Relaxed crystal structures

La2Ni7Al3 (P2/m), relaxed in r2SCAN:
{"group": "P2/m", "cell": {"a": 5.167, "b": 4.028, "c": 8.774, "beta": 91.1}, "sites": [["La", "2m", 0.2494, 0, 0.2363], ["Ni", "1b", 0, 0.5, 0], ["Ni", "1e", 0.5, 0.5, 0], ["Ni", "1f", 0, 0.5, 0.5], ["Ni", "2m", 0.2529, 0, 0.9162], ["Ni", "2m", 0.2517, 0, 0.581], ["Al", "1h", 0.5, 0.5, 0.5], ["Al", "2n", 0.2382, 0.5, 0.7571]]}

Y5Ni10Al2 (Imm2), relaxed in r2SCAN:
{"group": "Imm2", "cell": {"a": 5.153, "b": 14.971, "c": 7.115}, "sites": [["Y", "4d", 0, 0.3387, 0], ["Y", "4d", 0, 0.1253, 0.1851], ["Y", "2b", 0, 0.5, 0.3084], ["Ni", "4d", 0, 0.0828, 0.6365], ["Al", "4d", 0, 0.2512, 0.6122], ["Ni", "4d", 0, 0.4183, 0.6445], ["Ni", "4c", 0.2589, 0, 0.4046], ["Ni", "8e", 0.2594, 0.178, 0.8573]]}

Y5Ni10Al2 (Cm), relaxed in r2SCAN:
{"group": "Cm", "cell": {"a": 16.303, "b": 5.219, "c": 7.004, "beta": 113.08}, "sites": [["Y", "2a", 0.339, 0, 0.339], ["Y", "2a", 0.6782, 0, 0.6518], ["Y", "2a", 0.1327, 0, 0.9274], ["Y", "2a", 0.8835, 0, 0.6812], ["Y", "2a", 0.5004, 0, 0.1768], ["Al", "2a", 0.0849, 0, 0.4234], ["Ni", "2a", 0.9185, 0, 0.2681], ["Ni", "2a", 0.253, 0, 0.6267], ["Al", "2a", 0.7544, 0, 0.1245], ["Ni", "2a", 0.4197, 0, 0.7656], ["Ni", "2a", 0.5872, 0, 0.9211], ["Ni", "4b", 0.0079, 0.2688, 0.5862], ["Ni", "4b", 0.1771, 0.2599, 0.2975], ["Ni", "4b", 0.8274, 0.2684, 0.9528]]}

BaNi8Al10 (P4/mmm), relaxed in r2SCAN:
{"group": "P4/mmm", "cell": {"a": 4.018, "c": 17.541}, "sites": [["Ba", "1a", 0, 0, 0], ["Al", "4i", 0, 0.5, 0.1699], ["Ni", "2g", 0, 0, 0.2516], ["Ni", "2h", 0.5, 0.5, 0.2565], ["Al", "4i", 0, 0.5, 0.3354], ["Ni", "2g", 0, 0, 0.4182], ["Ni", "2h", 0.5, 0.5, 0.4186], ["Al", "2e", 0, 0.5, 0.5]]}

CaNi8Al10 (P4/mmm), no spin, relaxed in r2SCAN:
{"group": "P4/mmm", "cell": {"a": 3.989, "c": 16.974}, "sites": [["Ca", "1a", 0, 0, 0], ["Al", "4i", 0, 0.5, 0.1547], ["Ni", "2g", 0, 0, 0.2418], ["Ni", "2h", 0.5, 0.5, 0.2448], ["Al", "4i", 0, 0.5, 0.3279], ["Ni", "2g", 0, 0, 0.4141], ["Ni", "2h", 0.5, 0.5, 0.4145], ["Al", "2e", 0, 0.5, 0.5]]}

CaNi9Al9 (R3m), relaxed in r2SCAN:
{"group": "R3m", "cell": {"a": 4.045, "c": 53.194}, "sites": [["Ca", "3a", 0, 0, 0.0011], ["Ni", "3a", 0, 0, 0.0605], ["Al", "3a", 0, 0, 0.1075], ["Ni", "3a", 0, 0, 0.1542], ["Al", "3a", 0, 0, 0.2007], ["Ni", "3a", 0, 0, 0.2471], ["Al", "3a", 0, 0, 0.293], ["Ni", "3a", 0, 0, 0.367], ["Al", "3a", 0, 0, 0.4108], ["Ni", "3a", 0, 0, 0.4569], ["Al", "3a", 0, 0, 0.5033], ["Ni", "3a", 0, 0, 0.55], ["Al", "3a", 0, 0, 0.5977], ["Al", "3a", 0, 0, 0.7112], ["Ni", "3a", 0, 0, 0.7584], ["Al", "3a", 0, 0, 0.8052], ["Ni", "3a", 0, 0, 0.8517], ["Al", "3a", 0, 0, 0.8981], ["Ni", "3a", 0, 0, 0.9434]]}

CaNi9Al10 (P3m1), relaxed in r2SCAN:
{"group": "P3m1", "cell": {"a": 4.047, "c": 18.876}, "sites": [["Ca", "1a", 0, 0, 0.0081], ["Al", "1b", "1/3", "2/3", 0.1136], ["Ni", "1c", "2/3", "1/3", 0.15], ["Al", "1a", 0, 0, 0.1929], ["Ni", "1b", "1/3", "2/3", 0.2401], ["Al", "1c", "2/3", "1/3", 0.2819], ["Ni", "1a", 0, 0, 0.326], ["Al", "1b", "1/3", "2/3", 0.37], ["Ni", "1c", "2/3", "1/3", 0.4144], ["Al", "1a", 0, 0, 0.4572], ["Ni", "1b", "1/3", "2/3", 0.501], ["Al", "1c", "2/3", "1/3", 0.5455], ["Ni", "1a", 0, 0, 0.5879], ["Al", "1b", "1/3", "2/3", 0.6322], ["Ni", "1c", "2/3", "1/3", 0.6773], ["Al", "1a", 0, 0, 0.7192], ["Ni", "1b", "1/3", "2/3", 0.763], ["Al", "1c", "2/3", "1/3", 0.8116], ["Ni", "1a", 0, 0, 0.8474], ["Al", "1b", "1/3", "2/3", 0.8917]]}

NaNi9Al10 (P3m1), no spin, relaxed in r2SCAN:
{"group": "P3m1", "cell": {"a": 4.034, "c": 18.813}, "sites": [["Na", "1a", 0, 0, 0.0064], ["Al", "1b", "1/3", "2/3", 0.1091], ["Ni", "1c", "2/3", "1/3", 0.1515], ["Al", "1a", 0, 0, 0.1903], ["Ni", "1b", "1/3", "2/3", 0.2379], ["Al", "1c", "2/3", "1/3", 0.2812], ["Ni", "1a", 0, 0, 0.3243], ["Al", "1b", "1/3", "2/3", 0.369], ["Ni", "1c", "2/3", "1/3", 0.4139], ["Al", "1a", 0, 0, 0.4565], ["Ni", "1b", "1/3", "2/3", 0.501], ["Al", "1c", "2/3", "1/3", 0.5454], ["Ni", "1a", 0, 0, 0.5879], ["Al", "1b", "1/3", "2/3", 0.6329], ["Ni", "1c", "2/3", "1/3", 0.6778], ["Al", "1a", 0, 0, 0.7201], ["Ni", "1b", "1/3", "2/3", 0.7647], ["Al", "1c", "2/3", "1/3", 0.8126], ["Ni", "1a", 0, 0, 0.8483], ["Al", "1b", "1/3", "2/3", 0.8945]]}

CaNi7Al8 (R3m), relaxed in r2SCAN:
{"group": "R3m", "cell": {"a": 4.045, "c": 46.819}, "sites": [["Ca", "3a", 0, 0, 0], ["Al", "3a", 0, 0, 0.0748], ["Ni", "3a", 0, 0, 0.1285], ["Al", "3a", 0, 0, 0.1815], ["Ni", "3a", 0, 0, 0.2344], ["Al", "3a", 0, 0, 0.2864], ["Al", "3a", 0, 0, 0.376], ["Ni", "3a", 0, 0, 0.4273], ["Al", "3a", 0, 0, 0.4799], ["Ni", "3a", 0, 0, 0.533], ["Al", "3a", 0, 0, 0.5872], ["Ni", "3a", 0, 0, 0.7247], ["Al", "3a", 0, 0, 0.7775], ["Ni", "3a", 0, 0, 0.8305], ["Al", "3a", 0, 0, 0.8833], ["Ni", "3a", 0, 0, 0.9349]]}

SrNi7Al8 (R3m), relaxed in r2SCAN:
{"group": "R3m", "cell": {"a": 4.054, "c": 48.36}, "sites": [["Sr", "3a", 0, 0, 0], ["Al", "3a", 0, 0, 0.078], ["Ni", "3a", 0, 0, 0.13], ["Al", "3a", 0, 0, 0.1813], ["Ni", "3a", 0, 0, 0.2324], ["Al", "3a", 0, 0, 0.2828], ["Al", "3a", 0, 0, 0.3801], ["Ni", "3a", 0, 0, 0.4298], ["Al", "3a", 0, 0, 0.4808], ["Ni", "3a", 0, 0, 0.5323], ["Al", "3a", 0, 0, 0.5846], ["Ni", "3a", 0, 0, 0.729], ["Al", "3a", 0, 0, 0.7796], ["Ni", "3a", 0, 0, 0.8309], ["Al", "3a", 0, 0, 0.882], ["Ni", "3a", 0, 0, 0.9316]]}

BaNi7Al8 (R3m), no spin, relaxed in r2SCAN:
{"group": "R3m", "cell": {"a": 4.05, "c": 49.946}, "sites": [["Ba", "3a", 0, 0, 0], ["Al", "3a", 0, 0, 0.0805], ["Ni", "3a", 0, 0, 0.1309], ["Al", "3a", 0, 0, 0.1807], ["Ni", "3a", 0, 0, 0.2301], ["Al", "3a", 0, 0, 0.2794], ["Al", "3a", 0, 0, 0.3831], ["Ni", "3a", 0, 0, 0.4319], ["Al", "3a", 0, 0, 0.4813], ["Ni", "3a", 0, 0, 0.5313], ["Al", "3a", 0, 0, 0.582], ["Ni", "3a", 0, 0, 0.7332], ["Al", "3a", 0, 0, 0.7814], ["Ni", "3a", 0, 0, 0.8309], ["Al", "3a", 0, 0, 0.8803], ["Ni", "3a", 0, 0, 0.928]]}

BaNi9Al10 (P3m1), relaxed in r2SCAN:
{"group": "P3m1", "cell": {"a": 4.054, "c": 19.899}, "sites": [["Ba", "1a", 0, 0, -0.0001], ["Al", "1b", "1/3", "2/3", 0.1245], ["Ni", "1c", "2/3", "1/3", 0.1645], ["Al", "1a", 0, 0, 0.201], ["Ni", "1b", "1/3", "2/3", 0.2463], ["Al", "1c", "2/3", "1/3", 0.2865], ["Ni", "1a", 0, 0, 0.3276], ["Al", "1b", "1/3", "2/3", 0.3698], ["Ni", "1c", "2/3", "1/3", 0.4116], ["Al", "1a", 0, 0, 0.4525], ["Ni", "1b", "1/3", "2/3", 0.4941], ["Al", "1c", "2/3", "1/3", 0.5359], ["Ni", "1a", 0, 0, 0.5767], ["Al", "1b", "1/3", "2/3", 0.6184], ["Ni", "1c", "2/3", "1/3", 0.6611], ["Al", "1a", 0, 0, 0.701], ["Ni", "1b", "1/3", "2/3", 0.7424], ["Al", "1c", "2/3", "1/3", 0.7887], ["Ni", "1a", 0, 0, 0.8213], ["Al", "1b", "1/3", "2/3", 0.8654]]}

SrNi7Al8 (R-3m), relaxed in r2SCAN:
{"group": "R-3m", "cell": {"a": 4.05, "c": 48.099}, "sites": [["Sr", "3a", 0, 0, 0], ["Al", "6c", 0, 0, 0.0799], ["Ni", "6c", 0, 0, 0.1322], ["Al", "6c", 0, 0, 0.1837], ["Ni", "6c", 0, 0, 0.2349], ["Al", "6c", 0, 0, 0.285], ["Ni", "6c", 0, 0, 0.3977], ["Al", "6c", 0, 0, 0.4483], ["Ni", "3b", 0, 0, 0.5]]}

SrNi7Al8 (P4/mmm), relaxed in r2SCAN:
{"group": "P4/mmm", "cell": {"a": 4.017, "c": 14.016}, "sites": [["Sr", "1a", 0, 0, 0], ["Ni", "2h", 0.5, 0.5, 0.0947], ["Al", "4i", 0, 0.5, 0.1935], ["Ni", "2g", 0, 0, 0.3029], ["Ni", "2h", 0.5, 0.5, 0.2932], ["Al", "4i", 0, 0.5, 0.4019], ["Ni", "1b", 0, 0, 0.5]]}

SrNi7Al8 (P63/mmc), relaxed in r2SCAN:
{"group": "P6_3/mmc", "cell": {"a": 4.051, "c": 31.791}, "sites": [["Sr", "2d", "1/3", "2/3", 0.75], ["Ni", "2a", 0, 0, 0], ["Al", "4f", "1/3", "2/3", 0.0258], ["Ni", "4f", "1/3", "2/3", 0.5522], ["Al", "4e", 0, 0, 0.078], ["Ni", "4f", "1/3", "2/3", 0.1031], ["Al", "4f", "1/3", "2/3", 0.6314], ["Ni", "4e", 0, 0, 0.1549], ["Al", "4f", "1/3", "2/3", 0.1789]]}
